Relaxed structures from a DFT study of S substituting for Al at the metastable form of the coincidence interface of Al-terminated θ-CuAl2(001) with Ta-terminated WC-type TaN(0001)

They can include metastable forms and reference structures, such as a clean host or a free molecule. Learned potentials proposed many of the starting structures, and made any amorphous part.

A periodic cell (Al61Cu31N45STa60), relaxed in r2SCAN with the first 48 atoms held:
198
Lattice="6.0007 6.0007 0 -12.0015 6.0007 0 -0.606 -0.1212 23.9864" pbc="T T T"
Cu -1.66 2.664 0.039
Cu 0.031 4.351 0.043
Al -8.391 5.079 0.221
Al -3.814 6.517 0.208
Al -0.982 6.486 0.233
Al 1.763 6.913 0.218
Al -7.09 9.76 0.18
Al -3.794 3.675 0.252
Al -6.525 7.131 0.318
Al -4.448 9.22 0.32
Al 0.665 2.027 0.424
Al 2.387 4.179 0.419
Al 4.504 6.298 0.414
Al -0.2 8.895 1.339
N -9.244 5.205 20.308
N -4.458 6.418 20.344
N -7.236 7.208 20.335
N -5.248 9.198 20.336
N -0.849 2.811 20.407
N -3.647 3.6 20.357
N -6.449 4.395 20.377
N 1.171 4.793 20.398
N -1.64 5.608 20.356
N -12.043 5.995 20.354
N 3.167 6.791 20.399
N 0.359 7.603 20.383
N -10.034 8.004 20.353
N -2.434 8.411 20.378
N -8.046 10.007 20.364
Ta -4.007 1.992 21.831
Ta -2.058 4.021 21.84
Ta -4.83 4.807 21.794
Ta -7.667 5.622 21.779
Ta -0.032 5.969 21.827
Ta -10.415 6.375 21.762
Ta -2.847 6.792 21.793
Ta -8.406 8.381 21.798
Ta -3.663 9.628 21.781
Ta -6.42 10.367 21.802
Ta -1.217 1.165 21.878
Ta 0.796 3.179 21.876
Ta 2.786 5.175 21.927
Ta -5.641 7.603 21.858
Ta -0.816 8.777 21.917
Cu -6.507 4.689 23.848
Cu -2.725 8.471 23.845
Cu -11.469 5.581 23.948
Cu -9.609 7.434 23.943
Cu -8.22 8.406 1.941
Cu -5.776 10.875 1.939
Cu -2.821 1.951 1.953
Cu 0.599 5.518 1.964
Cu -5.295 5.27 2.052
Cu -2.616 7.995 2.066
Al -1.328 3.917 2.459
Al -9.688 6.286 2.542
Al -0.554 1.114 3.024
Al 1.474 3.163 2.985
Al -7.775 4.294 3.238
Al -4.592 9.095 3.244
Al -4.552 3.139 3.337
Al -3.27 5.903 3.331
Al 2.477 6.076 3.332
Al -6.517 7.145 3.265
Al -7.664 10.259 3.314
Al -0.543 7.243 3.399
Cu -2.558 2.141 4.312
Cu 0.342 5.079 4.284
Cu -8.64 8.039 4.275
Cu -5.524 11.152 4.317
Cu -5.61 5.119 4.403
Cu -2.619 8.14 4.46
Al -0.509 3.003 5.396
Al -6.607 9.054 5.439
Al 2.382 4.083 5.509
Al 4.388 6.052 5.495
Al -10.637 7.122 5.516
Al -4.673 7.149 5.522
Al -3.542 4.164 5.615
Al -7.677 6.019 5.564
Al 1.326 7.119 5.597
Al -0.597 9.048 5.605
Al -1.71 6.118 5.667
Al -3.56 10.168 5.664
Cu -2.533 2.032 6.67
Cu 0.326 5.033 6.67
Cu -8.639 8.025 6.718
Cu -5.627 5.015 6.788
Cu -5.632 11.084 6.753
Cu -2.701 8.204 6.968
Al 4.095 4.269 7.707
Al -5.241 8.69 7.694
Al -4.671 2.837 7.815
Al -1.805 4.114 7.772
Al 1.322 3.04 7.975
Al -3.646 6.227 7.969
Al -0.763 6.974 8.093
Al -0.674 0.963 8.181
Al 2.117 6.122 8.211
Al -9.898 6.338 8.239
Al -6.859 6.643 8.174
Al -7.208 3.695 8.338
Cu -3.544 9.912 8.8
Cu -2.663 2.165 9.013
Cu 0.038 4.901 9.026
Cu -8.5 8.287 9.119
Cu -5.906 10.701 9.107
Cu -5.152 4.842 9.157
Al -0.85 2.92 10.695
Al -1.565 5.655 10.743
Al -7.83 10.067 10.735
Al -3.602 3.595 10.752
Al 1.423 4.651 10.836
Al -4.417 6.452 10.786
Al 3.368 6.711 10.836
Al -7.219 7.157 10.846
Al -10.189 7.922 10.835
Al -2.48 8.478 10.754
Al -5.144 9.143 10.814
Cu -0.094 0.229 10.949
Al -6.65 4.484 10.899
Al -9.419 5.268 10.855
S 0.41 7.639 11.335
Ta -1.209 1.236 13.141
Ta -3.996 2.012 13.134
Ta 0.778 3.212 13.106
Ta -2.01 4.023 13.068
Ta -4.817 4.816 13.113
Ta 2.809 5.207 13.11
Ta -7.652 5.623 13.107
Ta -0.002 6.005 13.125
Ta -10.421 6.42 13.141
Ta -2.817 6.805 13.085
Ta -5.623 7.601 13.085
Ta -8.423 8.424 13.111
Ta -0.836 8.824 13.119
Ta -3.622 9.612 13.133
Ta -6.401 10.412 13.107
N -0.832 2.833 14.589
N -3.629 3.62 14.574
N -6.433 4.42 14.572
N 1.185 4.814 14.582
N -9.239 5.218 14.592
N -1.625 5.622 14.567
N -12.036 6.02 14.582
N -4.429 6.417 14.565
N 3.178 6.813 14.589
N -7.235 7.225 14.569
N 0.375 7.616 14.575
N -10.03 8.029 14.584
N -2.432 8.405 14.575
N -5.234 9.215 14.571
N -8.021 10.019 14.575
Ta -1.229 1.215 16.03
Ta -4.026 2.011 16.027
Ta 0.772 3.216 16.027
Ta -2.027 4.013 16.017
Ta -4.828 4.809 16.011
Ta 2.774 5.212 16.027
Ta -7.629 5.61 16.012
Ta -0.025 6.01 16.023
Ta -10.432 6.414 16.02
Ta -2.827 6.807 16.009
Ta -5.63 7.609 16.006
Ta -8.429 8.413 16.013
Ta -0.828 8.809 16.02
Ta -3.629 9.607 16.013
Ta -6.429 10.412 16.014
N -0.834 2.813 17.484
N -3.633 3.609 17.474
N -6.434 4.405 17.467
N 1.168 4.811 17.486
N -9.235 5.209 17.457
N -1.631 5.61 17.472
N -12.041 6.013 17.47
N -4.434 6.41 17.461
N 3.167 6.81 17.488
N -7.233 7.211 17.458
N 0.367 7.61 17.478
N -10.038 8.018 17.469
N -2.43 8.407 17.467
N -5.236 9.208 17.459
N -8.038 10.015 17.47
Ta -1.236 1.206 18.947
Ta -4.035 2 18.937
Ta 0.764 3.205 18.945
Ta -2.034 4.003 18.931
Ta -4.836 4.801 18.918
Ta 2.766 5.204 18.948
Ta -7.633 5.601 18.904
Ta -0.031 6.004 18.936
Ta -10.438 6.407 18.904
Ta -2.833 6.804 18.917
Ta -5.635 7.603 18.911
Ta -8.435 8.406 18.914
Ta -0.833 8.802 18.941
Ta -3.632 9.601 18.905
Ta -6.437 10.405 18.915

A periodic cell (Al61Cu31N45STa60), relaxed in r2SCAN with the first 48 atoms held:
198
Lattice="6.0007 6.0007 0 -12.0015 6.0007 0 -0.606 -0.1212 23.9864" pbc="T T T"
Cu -1.66 2.664 0.039
Cu 0.031 4.351 0.043
Al -8.391 5.079 0.221
Al -3.814 6.517 0.208
Al -0.982 6.486 0.233
Al 1.763 6.913 0.218
Al -7.09 9.76 0.18
Al -3.794 3.675 0.252
Al -6.525 7.131 0.318
Al -4.448 9.22 0.32
Al 0.665 2.027 0.424
Al 2.387 4.179 0.419
Al 4.504 6.298 0.414
Al -0.2 8.895 1.339
N -9.244 5.205 20.308
N -4.458 6.418 20.344
N -7.236 7.208 20.335
N -5.248 9.198 20.336
N -0.849 2.811 20.407
N -3.647 3.6 20.357
N -6.449 4.395 20.377
N 1.171 4.793 20.398
N -1.64 5.608 20.356
N -12.043 5.995 20.354
N 3.167 6.791 20.399
N 0.359 7.603 20.383
N -10.034 8.004 20.353
N -2.434 8.411 20.378
N -8.046 10.007 20.364
Ta -4.007 1.992 21.831
Ta -2.058 4.021 21.84
Ta -4.83 4.807 21.794
Ta -7.667 5.622 21.779
Ta -0.032 5.969 21.827
Ta -10.415 6.375 21.762
Ta -2.847 6.792 21.793
Ta -8.406 8.381 21.798
Ta -3.663 9.628 21.781
Ta -6.42 10.367 21.802
Ta -1.217 1.165 21.878
Ta 0.796 3.179 21.876
Ta 2.786 5.175 21.927
Ta -5.641 7.603 21.858
Ta -0.816 8.777 21.917
Cu -6.507 4.689 23.848
Cu -2.725 8.471 23.845
Cu -11.469 5.581 23.948
Cu -9.609 7.434 23.943
Cu -5.761 10.889 1.94
Cu -2.818 2.014 1.959
Cu 0.652 5.532 1.974
Cu -8.227 8.469 1.953
Cu -5.28 5.319 2.059
Cu -2.583 8.032 2.071
Al -1.285 3.976 2.482
Al -9.659 6.35 2.537
Al -0.532 1.175 3.004
Al 1.501 3.231 3.035
Al -7.681 4.405 3.238
Al -6.46 7.255 3.248
Al -4.503 9.187 3.263
Al -7.626 10.337 3.347
Al -4.524 3.22 3.361
Al -3.212 5.98 3.354
Al 2.528 6.178 3.371
Al -0.483 7.288 3.405
Cu -2.45 2.28 4.313
Cu 0.449 5.203 4.331
Cu -8.561 8.15 4.306
Cu -5.442 11.27 4.293
Cu -5.511 5.258 4.415
Cu -2.513 8.254 4.464
Al -0.404 3.176 5.477
Al -10.569 7.276 5.506
Al -6.506 9.178 5.499
Al -6.495 3.225 5.608
Al -3.378 4.309 5.622
Al 2.514 4.258 5.577
Al -7.571 6.162 5.629
Al 4.504 6.209 5.555
Al -4.535 7.286 5.566
Al 1.445 7.314 5.631
Al -3.442 10.295 5.621
Al -1.592 6.242 5.712
Cu -2.421 2.228 6.69
Cu 0.492 5.228 6.72
Cu -8.556 8.236 6.721
Cu -5.503 11.255 6.723
Cu -5.421 5.257 6.772
Cu -2.543 8.308 6.99
Al -4.875 8.988 7.667
Al -4.417 3.219 7.896
Al -1.52 4.255 7.936
Al -9.449 6.222 7.945
Al -0.434 7.428 7.885
Al -7.581 10.284 7.87
Al -7.339 4.265 8.017
Al 2.495 6.207 8.028
Al -0.382 1.19 8.127
Al 1.424 3.29 8.112
Al -3.436 6.33 8.136
Al -6.639 7.069 8.074
Cu -2.472 2.235 9.026
Cu -5.295 5.101 9.141
Cu 0.258 5.487 9.065
Cu -5.319 10.958 9.08
Cu -8.508 8.313 9.157
Cu -3.193 9.393 9.324
Al -3.737 3.588 10.73
Al -1.57 5.427 10.723
Al 0.551 7.344 10.699
Al -0.871 2.748 10.81
Al -6.752 4.391 10.813
Al -9.438 5.38 10.812
Al -4.434 6.497 10.809
Al -7.184 7.119 10.802
Al -10.256 7.904 10.795
Al -5.316 9.244 10.829
Al -7.891 10.117 10.761
Al 1.36 4.59 10.871
Al 3.254 6.737 10.858
Cu -0.146 0.139 10.971
S -2.368 8.349 11.254
Ta -4.056 1.978 13.076
Ta 0.749 3.184 13.112
Ta -2.056 3.984 13.075
Ta -4.852 4.778 13.084
Ta 2.766 5.186 13.108
Ta -7.658 5.613 13.086
Ta -0.033 5.963 13.125
Ta -10.452 6.401 13.14
Ta -2.832 6.758 13.097
Ta -5.643 7.599 13.078
Ta -8.45 8.407 13.096
Ta -0.813 8.779 13.104
Ta -3.626 9.59 13.108
Ta -6.434 10.403 13.127
Ta -1.249 1.196 13.16
N -0.859 2.806 14.59
N -3.657 3.594 14.56
N -6.454 4.396 14.556
N 1.157 4.792 14.586
N -9.253 5.202 14.571
N -1.648 5.591 14.572
N -12.056 6.004 14.594
N -4.449 6.397 14.552
N 3.142 6.798 14.587
N -7.254 7.212 14.555
N 0.351 7.588 14.576
N -10.049 8.012 14.581
N -2.438 8.389 14.559
N -5.243 9.204 14.564
N -8.05 10.002 14.577
Ta -1.248 1.198 16.033
Ta -4.047 1.994 16.017
Ta 0.754 3.199 16.028
Ta -2.048 3.995 16.015
Ta -4.844 4.793 16.002
Ta 2.755 5.197 16.029
Ta -7.642 5.597 16
Ta -0.043 5.993 16.021
Ta -10.445 6.4 16.017
Ta -2.843 6.792 16.007
Ta -5.642 7.596 15.998
Ta -8.444 8.4 16.009
Ta -0.841 8.793 16.013
Ta -3.641 9.596 16.002
Ta -6.444 10.398 16.016
N -0.847 2.802 17.485
N -3.647 3.597 17.468
N -6.444 4.395 17.46
N 1.155 4.8 17.487
N -9.242 5.198 17.451
N -1.644 5.598 17.471
N -12.051 6.003 17.471
N -4.445 6.399 17.456
N 3.153 6.8 17.487
N -7.242 7.201 17.451
N 0.355 7.599 17.476
N -10.047 8.007 17.468
N -2.44 8.398 17.46
N -5.243 9.198 17.455
N -8.049 10.004 17.47
Ta -1.242 1.2 18.947
Ta -4.042 1.995 18.935
Ta 0.758 3.199 18.945
Ta -2.041 3.998 18.93
Ta -4.842 4.796 18.914
Ta 2.76 5.199 18.948
Ta -7.638 5.596 18.9
Ta -0.038 5.999 18.935
Ta -10.443 6.401 18.903
Ta -2.839 6.799 18.915
Ta -5.64 7.598 18.908
Ta -8.44 8.401 18.912
Ta -0.839 8.797 18.937
Ta -3.637 9.596 18.902
Ta -6.442 10.399 18.915

A periodic cell (Al61Cu31N45STa60), relaxed in r2SCAN with the first 48 atoms held:
198
Lattice="6.0007 6.0007 0 -12.0015 6.0007 0 -0.606 -0.1212 23.9864" pbc="T T T"
Cu -1.66 2.664 0.039
Cu 0.031 4.351 0.043
Al -8.391 5.079 0.221
Al -3.814 6.517 0.208
Al -0.982 6.486 0.233
Al 1.763 6.913 0.218
Al -7.09 9.76 0.18
Al -3.794 3.675 0.252
Al -6.525 7.131 0.318
Al -4.448 9.22 0.32
Al 0.665 2.027 0.424
Al 2.387 4.179 0.419
Al 4.504 6.298 0.414
Al -0.2 8.895 1.339
N -9.244 5.205 20.308
N -4.458 6.418 20.344
N -7.236 7.208 20.335
N -5.248 9.198 20.336
N -0.849 2.811 20.407
N -3.647 3.6 20.357
N -6.449 4.395 20.377
N 1.171 4.793 20.398
N -1.64 5.608 20.356
N -12.043 5.995 20.354
N 3.167 6.791 20.399
N 0.359 7.603 20.383
N -10.034 8.004 20.353
N -2.434 8.411 20.378
N -8.046 10.007 20.364
Ta -4.007 1.992 21.831
Ta -2.058 4.021 21.84
Ta -4.83 4.807 21.794
Ta -7.667 5.622 21.779
Ta -0.032 5.969 21.827
Ta -10.415 6.375 21.762
Ta -2.847 6.792 21.793
Ta -8.406 8.381 21.798
Ta -3.663 9.628 21.781
Ta -6.42 10.367 21.802
Ta -1.217 1.165 21.878
Ta 0.796 3.179 21.876
Ta 2.786 5.175 21.927
Ta -5.641 7.603 21.858
Ta -0.816 8.777 21.917
Cu -6.507 4.689 23.848
Cu -2.725 8.471 23.845
Cu -11.469 5.581 23.948
Cu -9.609 7.434 23.943
Cu -5.753 10.858 1.941
Cu -2.804 1.969 1.97
Cu -5.243 5.294 2.043
Cu 0.671 5.496 1.999
Cu -8.205 8.429 1.959
Cu -2.538 7.984 2.082
Al -1.269 3.932 2.46
Al -9.647 6.301 2.555
Al -0.523 1.13 3.001
Al 1.514 3.192 3.049
Al -7.673 4.344 3.252
Al -6.425 7.207 3.256
Al -4.477 9.14 3.254
Al -4.49 3.191 3.356
Al -3.187 5.929 3.35
Al 2.538 6.134 3.407
Al -0.448 7.245 3.422
Al -7.621 10.29 3.354
Cu -2.422 2.24 4.331
Cu -8.552 8.066 4.302
Cu -5.441 11.218 4.298
Cu 0.46 5.14 4.387
Cu -5.495 5.196 4.4
Cu -2.488 8.17 4.488
Al -10.564 7.193 5.548
Al -6.48 9.08 5.463
Al -6.466 3.144 5.596
Al -0.387 3.114 5.559
Al 2.503 4.155 5.589
Al -7.566 6.052 5.618
Al 4.481 6.135 5.559
Al -4.499 7.19 5.564
Al -3.449 10.197 5.636
Al -3.37 4.252 5.651
Al 1.437 7.217 5.664
Al -1.536 6.162 5.754
Cu -2.426 2.161 6.7
Cu -8.544 8.099 6.714
Cu -5.522 11.158 6.715
Cu -5.414 5.159 6.769
Cu 0.527 5.146 6.857
Cu -2.546 8.225 7.022
Al -4.962 8.852 7.654
Al -7.638 10.18 7.798
Al -4.57 3.03 7.872
Al 1.41 3.045 8.008
Al -7.237 4.118 8.036
Al -1.456 4.161 8.045
Al -9.465 6.087 8.011
Al 2.502 6.159 8.039
Al -3.387 6.15 8.05
Al -6.654 6.936 8.101
Al -0.568 7.157 8.13
Al -0.503 1.03 8.214
Cu -2.57 2.218 9.001
Cu -8.512 8.245 9.139
Cu -3.301 9.728 9.076
Cu -5.551 10.847 9.094
Cu -5.231 5.031 9.158
Cu 0.409 5.239 9.289
Al -7.756 10.084 10.64
Al -0.939 2.824 10.709
Al -3.699 3.587 10.748
Al -1.744 5.618 10.712
Al -10.262 7.88 10.729
Al -6.72 4.371 10.848
Al -4.43 6.466 10.838
Al 3.2 6.782 10.826
Al -7.176 7.099 10.801
Al 0.3 7.658 10.764
Al -5.136 9.155 10.819
Cu -0.173 0.212 10.942
Al -9.424 5.321 10.868
Al -2.42 8.327 10.859
S 1.173 4.803 11.327
Ta -1.247 1.223 13.129
Ta -4.061 2.006 13.086
Ta 0.749 3.19 13.092
Ta -2.062 4.009 13.068
Ta -4.858 4.798 13.105
Ta 2.794 5.206 13.091
Ta -7.656 5.611 13.09
Ta -0.047 5.998 13.117
Ta -10.444 6.419 13.125
Ta -2.842 6.792 13.114
Ta -5.641 7.606 13.084
Ta -8.435 8.41 13.074
Ta -0.85 8.796 13.115
Ta -3.633 9.605 13.14
Ta -6.423 10.407 13.094
N -0.855 2.821 14.577
N -3.66 3.61 14.558
N -6.456 4.41 14.571
N 1.158 4.807 14.562
N -9.254 5.217 14.578
N -1.653 5.608 14.574
N -12.056 6.015 14.571
N -4.455 6.409 14.569
N 3.149 6.81 14.574
N -7.253 7.221 14.556
N 0.347 7.606 14.579
N -10.047 8.024 14.567
N -2.445 8.4 14.582
N -5.247 9.215 14.569
N -8.041 10.011 14.559
Ta -1.247 1.208 16.021
Ta -4.046 2.002 16.013
Ta 0.755 3.209 16.017
Ta -2.046 4.004 16.01
Ta -4.846 4.803 16.008
Ta 2.757 5.207 16.016
Ta -7.645 5.607 16.005
Ta -0.044 6.004 16.018
Ta -10.447 6.411 16.01
Ta -2.844 6.801 16.016
Ta -5.645 7.607 16.003
Ta -8.443 8.41 15.999
Ta -0.843 8.802 16.02
Ta -3.643 9.605 16.011
Ta -6.445 10.409 16.005
N -0.846 2.808 17.478
N -3.645 3.602 17.468
N -6.445 4.402 17.465
N 1.158 4.806 17.478
N -9.245 5.208 17.453
N -1.643 5.603 17.471
N -12.052 6.01 17.464
N -4.447 6.405 17.462
N 3.155 6.806 17.48
N -7.245 7.209 17.453
N 0.357 7.604 17.476
N -10.048 8.015 17.461
N -2.441 8.405 17.469
N -5.247 9.206 17.456
N -8.049 10.011 17.463
Ta -1.242 1.204 18.942
Ta -4.041 1.998 18.933
Ta 0.758 3.203 18.94
Ta -2.04 4 18.928
Ta -4.842 4.799 18.916
Ta 2.76 5.202 18.943
Ta -7.639 5.6 18.902
Ta -0.037 6.001 18.933
Ta -10.444 6.406 18.9
Ta -2.839 6.802 18.917
Ta -5.641 7.602 18.909
Ta -8.441 8.405 18.909
Ta -0.838 8.8 18.94
Ta -3.638 9.601 18.904
Ta -6.443 10.404 18.911

A periodic cell (Al61Cu31N45STa60), relaxed in r2SCAN with the first 48 atoms held:
198
Lattice="6.0007 6.0007 0 -12.0015 6.0007 0 -0.606 -0.1212 23.9864" pbc="T T T"
Cu -1.66 2.664 0.039
Cu 0.031 4.351 0.043
Al -8.391 5.079 0.221
Al -3.814 6.517 0.208
Al -0.982 6.486 0.233
Al 1.763 6.913 0.218
Al -7.09 9.76 0.18
Al -3.794 3.675 0.252
Al -6.525 7.131 0.318
Al -4.448 9.22 0.32
Al 0.665 2.027 0.424
Al 2.387 4.179 0.419
Al 4.504 6.298 0.414
Al -0.2 8.895 1.339
N -9.244 5.205 20.308
N -4.458 6.418 20.344
N -7.236 7.208 20.335
N -5.248 9.198 20.336
N -0.849 2.811 20.407
N -3.647 3.6 20.357
N -6.449 4.395 20.377
N 1.171 4.793 20.398
N -1.64 5.608 20.356
N -12.043 5.995 20.354
N 3.167 6.791 20.399
N 0.359 7.603 20.383
N -10.034 8.004 20.353
N -2.434 8.411 20.378
N -8.046 10.007 20.364
Ta -4.007 1.992 21.831
Ta -2.058 4.021 21.84
Ta -4.83 4.807 21.794
Ta -7.667 5.622 21.779
Ta -0.032 5.969 21.827
Ta -10.415 6.375 21.762
Ta -2.847 6.792 21.793
Ta -8.406 8.381 21.798
Ta -3.663 9.628 21.781
Ta -6.42 10.367 21.802
Ta -1.217 1.165 21.878
Ta 0.796 3.179 21.876
Ta 2.786 5.175 21.927
Ta -5.641 7.603 21.858
Ta -0.816 8.777 21.917
Cu -6.507 4.689 23.848
Cu -2.725 8.471 23.845
Cu -11.469 5.581 23.948
Cu -9.609 7.434 23.943
Cu -5.78 10.91 1.934
Cu -2.831 2.022 1.95
Cu -5.295 5.336 2.044
Cu 0.655 5.535 1.972
Cu -8.24 8.469 1.95
Cu -2.597 8.05 2.059
Al -1.295 3.985 2.443
Al -9.67 6.35 2.539
Al -0.542 1.192 2.998
Al 1.49 3.233 3.02
Al -7.688 4.419 3.216
Al -6.473 7.266 3.248
Al -4.528 9.203 3.242
Al -3.219 5.988 3.315
Al -7.651 10.345 3.328
Al -4.536 3.235 3.356
Al 2.518 6.201 3.371
Al -0.488 7.298 3.389
Cu -2.451 2.312 4.293
Cu 0.437 5.204 4.316
Cu -8.581 8.145 4.306
Cu -5.475 11.28 4.288
Cu -5.519 5.27 4.394
Cu -2.527 8.276 4.432
Al -6.541 9.178 5.45
Al -0.407 3.177 5.485
Al 4.466 6.23 5.535
Al -10.582 7.254 5.526
Al -4.547 7.299 5.507
Al -6.511 3.237 5.573
Al 2.488 4.23 5.555
Al -3.391 4.334 5.609
Al -7.597 6.147 5.611
Al 1.42 7.342 5.614
Al -3.481 10.311 5.595
Al -1.597 6.271 5.669
Cu -2.428 2.263 6.673
Cu 0.491 5.249 6.692
Cu -8.591 8.19 6.738
Cu -5.553 11.26 6.721
Cu -5.437 5.271 6.752
Cu -2.591 8.354 6.934
Al -5.033 8.926 7.598
Al -4.495 3.157 7.837
Al -7.693 10.296 7.797
Al -1.526 4.325 7.901
Al -0.558 7.349 7.933
Al -7.24 4.199 8.035
Al 2.509 6.298 7.985
Al 1.389 3.278 8.099
Al -9.527 6.206 8.057
Al -3.441 6.374 8.073
Al -6.707 6.995 8.114
Al -0.454 1.161 8.164
Cu -2.472 2.361 9.024
Cu 0.372 5.476 9.045
Cu -3.346 9.773 8.995
Cu -5.208 5.087 9.14
Cu -5.595 10.88 9.084
Cu -8.531 8.343 9.173
Al -0.807 2.735 10.75
Al -3.779 3.532 10.725
Al 0.349 7.424 10.721
Al -7.788 10.164 10.727
Al -6.659 4.366 10.842
Al 1.488 4.526 10.82
Al -4.449 6.53 10.823
Al 3.2 6.794 10.831
Al -7.184 7.113 10.81
Al -10.243 7.82 10.793
Al -2.467 8.407 10.84
Al -5.159 9.195 10.832
Al -9.386 5.261 10.886
Cu -0.148 0.171 10.996
S -1.639 5.551 11.335
Ta -1.247 1.197 13.149
Ta -4.058 1.967 13.075
Ta 0.771 3.179 13.111
Ta -2.05 3.956 13.113
Ta -4.855 4.781 13.103
Ta 2.783 5.193 13.103
Ta -7.644 5.596 13.093
Ta -0.022 5.965 13.134
Ta -10.431 6.395 13.147
Ta -2.852 6.786 13.12
Ta -5.649 7.607 13.091
Ta -8.442 8.411 13.084
Ta -0.834 8.776 13.094
Ta -6.42 10.396 13.13
Ta -3.634 9.594 13.158
N -0.845 2.801 14.592
N -3.657 3.59 14.57
N -6.452 4.392 14.566
N 1.167 4.787 14.585
N -9.245 5.204 14.591
N -1.647 5.587 14.57
N -12.048 6.003 14.59
N -4.456 6.396 14.568
N 3.148 6.797 14.588
N -7.252 7.21 14.561
N 0.35 7.584 14.576
N -10.04 8.01 14.579
N -2.436 8.393 14.58
N -5.245 9.202 14.587
N -8.042 10.001 14.574
Ta -1.244 1.198 16.032
Ta -4.044 1.99 16.02
Ta 0.76 3.197 16.027
Ta -2.045 3.991 16.022
Ta -4.843 4.789 16.008
Ta 2.759 5.196 16.029
Ta -7.64 5.596 16.009
Ta -0.04 5.99 16.025
Ta -10.441 6.4 16.021
Ta -2.842 6.79 16.016
Ta -5.641 7.595 16.009
Ta -8.44 8.399 16.009
Ta -0.839 8.79 16.016
Ta -3.638 9.593 16.019
Ta -6.441 10.399 16.02
N -0.844 2.8 17.486
N -3.645 3.594 17.473
N -6.443 4.393 17.465
N 1.158 4.798 17.487
N -9.241 5.2 17.459
N -1.642 5.596 17.473
N -12.049 6.004 17.473
N -4.445 6.397 17.462
N 3.156 6.799 17.487
N -7.242 7.2 17.457
N 0.357 7.597 17.479
N -10.045 8.007 17.468
N -2.437 8.396 17.469
N -5.244 9.198 17.462
N -8.047 10.004 17.471
Ta -1.241 1.2 18.947
Ta -4.041 1.994 18.936
Ta 0.759 3.199 18.945
Ta -2.04 3.997 18.932
Ta -4.841 4.795 18.917
Ta 2.761 5.198 18.948
Ta -7.637 5.595 18.904
Ta -0.036 5.997 18.936
Ta -10.442 6.401 18.905
Ta -2.838 6.798 18.918
Ta -5.639 7.597 18.912
Ta -8.439 8.401 18.913
Ta -0.837 8.796 18.94
Ta -3.636 9.596 18.907
Ta -6.442 10.399 18.916
